Relaxed crystal structures

Na2NiIrO4 (P2/m), relaxed in r2SCAN+U:
{"group": "P2/m", "cell": {"a": 5.322, "b": 3.122, "c": 5.461, "beta": 109.4}, "sites": [["Na", "1a", 0, 0, 0], ["Na", "1e", 0.5, 0.5, 0], ["Ni", "1f", 0, 0.5, 0.5], ["Ir", "1g", 0.5, 0, 0.5], ["O", "2m", 0.2423, 0, 0.6979], ["O", "2n", 0.2761, 0.5, 0.2977]]}

NaNi2O4 (P21/m), relaxed in r2SCAN+U:
{"group": "P2_1/m", "cell": {"a": 4.971, "b": 5.538, "c": 5.764, "beta": 104.98}, "sites": [["Ni", "2a", 0, 0, 0], ["Ni", "2e", 0.4965, 0.25, -0.0054], ["Na", "2e", 0.6966, 0.25, 0.5012], ["O", "4f", 0.3772, 0.0013, 0.171], ["O", "2e", 0.9116, 0.25, 0.1832], ["O", "2e", 0.0839, 0.25, 0.815]]}

Na2Ni3O6 (C2/m), relaxed in r2SCAN+U:
{"group": "C2/m", "cell": {"a": 4.924, "b": 8.625, "c": 5.595, "beta": 106.41}, "sites": [["Ni", "2a", 0, 0, 0], ["Ni", "4g", 0, 0.3343, 0], ["Na", "4h", 0, 0.1617, 0.5], ["O", "4i", 0.2936, 0, 0.8127], ["O", "8j", 0.2356, 0.1797, 0.1859]]}

NaNi3O6 (C2/m), relaxed in r2SCAN+U:
{"group": "C2/m", "cell": {"a": 4.914, "b": 8.298, "c": 5.9, "beta": 107.45}, "sites": [["Ni", "2a", 0, 0, 0], ["Ni", "4g", 0, 0.3339, 0], ["Na", "2d", 0, 0.5, 0.5], ["O", "4i", 0.2965, 0, 0.8196], ["O", "8j", 0.2327, 0.1666, 0.1691]]}

NaNi3O6 (C2/m), relaxed in r2SCAN+U:
{"group": "C2/m", "cell": {"a": 4.926, "b": 8.389, "c": 5.859, "beta": 106.19}, "sites": [["Ni", "2a", 0, 0, 0], ["Ni", "4g", 0, 0.3332, 0], ["Na", "2d", 0, 0.5, 0.5], ["O", "4i", 0.2968, 0, 0.8245], ["O", "8j", 0.2352, 0.1719, 0.1736]]}

NaNiO2 (C2/m), relaxed in r2SCAN+U:
{"group": "C2/m", "cell": {"a": 4.963, "b": 3.018, "c": 5.428, "beta": 106.28}, "sites": [["Na", "2a", 0, 0, 0], ["Ni", "2d", 0, 0.5, 0.5], ["O", "4i", 0.2442, 0, 0.6967]]}

NaNiO2 (P2/c), relaxed in r2SCAN+U:
{"group": "P2/c", "cell": {"a": 5.495, "b": 5.944, "c": 5.064, "beta": 108.27}, "sites": [["Ni", "2f", 0.5, 0.1215, 0.25], ["Ni", "2f", 0.5, 0.6214, 0.25], ["Na", "2e", 0, 0.376, 0.25], ["Na", "2e", 0, 0.88, 0.25], ["O", "4g", 0.2999, 0.1474, 0.531], ["O", "4g", 0.3098, 0.6119, 0.5062]]}

NaNi3O4 (Immm), relaxed in r2SCAN+U:
{"group": "Immm", "cell": {"a": 5.882, "b": 6.021, "c": 8.439}, "sites": [["Ni", "2a", 0, 0, 0], ["Ni", "2b", 0.5, 0, 0], ["Ni", "8k", 0.25, 0.25, 0.25], ["Na", "2c", 0.5, 0.5, 0], ["Na", "2d", 0, 0.5, 0], ["O", "8n", 0.2608, 0.2156, 0], ["O", "4i", 0, 0, 0.2237], ["O", "4j", 0.5, 0, 0.2435]]}

Na4Ni5O10 (C2/m), relaxed in r2SCAN+U:
{"group": "C2/m", "cell": {"a": 5.063, "b": 14.359, "c": 5.57, "beta": 107.05}, "sites": [["Ni", "2a", 0, 0, 0], ["Ni", "4g", 0, 0.2, 0], ["Ni", "4g", 0, 0.4022, 0], ["Na", "4h", 0, 0.0948, 0.5], ["Na", "4h", 0, 0.3147, 0.5], ["O", "4i", 0.2465, 0, 0.806], ["O", "8j", 0.2565, 0.2075, 0.8085], ["O", "8j", 0.2961, 0.3985, 0.8162]]}

Ni7O8 (Fm-3m), relaxed in PBE+U:
{"group": "Fm-3m", "cell": {"a": 8.435}, "sites": [["Ni", "4a", 0, 0, 0], ["Ni", "24d", 0, 0.25, 0.25], ["O", "8c", 0.25, 0.25, 0.25], ["O", "24e", 0.2253, 0, 0]]}

NiO (Fm-3m), relaxed in PBE+U:
{"group": "Fm-3m", "cell": {"a": 4.251}, "sites": [["Ni", "4a", 0, 0, 0], ["O", "4b", 0.5, 0.5, 0.5]]}
